Relaxed crystal structures

WMn3B4 (Cm), relaxed in r2SCAN:
{"group": "Cm", "cell": {"a": 6.136, "b": 5.949, "c": 4.277, "beta": 111.06}, "sites": [["W", "2a", 0, 0, 0], ["Mn", "2a", 0.5004, 0, 0.001], ["Mn", "4b", 0.1436, 0.2526, 0.5828], ["B", "2a", 0.3605, 0, 0.4311], ["B", "2a", 0.8553, 0, 0.4261], ["B", "4b", 0.2929, 0.2495, 0.1706]]}

WMn3B4 (Cm), relaxed in PBE:
{"group": "Cm", "cell": {"a": 6.053, "b": 5.969, "c": 4.221, "beta": 111.06}, "sites": [["W", "2a", 0, 0, 0], ["Mn", "2a", 0.5017, 0, 0.0179], ["Mn", "4b", 0.1454, 0.2475, 0.5821], ["B", "2a", 0.3677, 0, 0.4489], ["B", "2a", 0.8485, 0, 0.4247], ["B", "4b", 0.2938, 0.2483, 0.1765]]}

WMn2Co4Ga (P4/mmm), relaxed in r2SCAN:
{"group": "P4/mmm", "cell": {"a": 4.107, "c": 5.773}, "sites": [["W", "1a", 0, 0, 0], ["Ga", "1d", 0.5, 0.5, 0.5], ["Mn", "1c", 0.5, 0.5, 0], ["Mn", "1b", 0, 0, 0.5], ["Co", "4i", 0, 0.5, 0.2468]]}

WMn2Co4Si (P4/mmm), relaxed in r2SCAN:
{"group": "P4/mmm", "cell": {"a": 4.079, "c": 5.721}, "sites": [["W", "1a", 0, 0, 0], ["Si", "1d", 0.5, 0.5, 0.5], ["Mn", "1c", 0.5, 0.5, 0], ["Mn", "1b", 0, 0, 0.5], ["Co", "4i", 0, 0.5, 0.256]]}

WMn2Co4Ge (P4/mmm), relaxed in r2SCAN:
{"group": "P4/mmm", "cell": {"a": 4.113, "c": 5.781}, "sites": [["W", "1a", 0, 0, 0], ["Ge", "1d", 0.5, 0.5, 0.5], ["Mn", "1c", 0.5, 0.5, 0], ["Mn", "1b", 0, 0, 0.5], ["Co", "4i", 0, 0.5, 0.2499]]}

WMn2FeCo4 (P4/mmm), relaxed in r2SCAN:
{"group": "P4/mmm", "cell": {"a": 4.106, "c": 5.787}, "sites": [["W", "1a", 0, 0, 0], ["Fe", "1d", 0.5, 0.5, 0.5], ["Mn", "1c", 0.5, 0.5, 0], ["Mn", "1b", 0, 0, 0.5], ["Co", "4i", 0, 0.5, 0.2538]]}

WMn2Co4Ge (I41/amd), relaxed in r2SCAN:
{"group": "I4_1/amd", "origin": 1, "cell": {"a": 5.831, "c": 11.511}, "sites": [["W", "4a", 0, 0, 0], ["Ge", "4b", 0, 0, 0.5], ["Mn", "8e", 0, 0, 0.2483], ["Co", "16f", 0.2501, 0.25, 0.125]]}
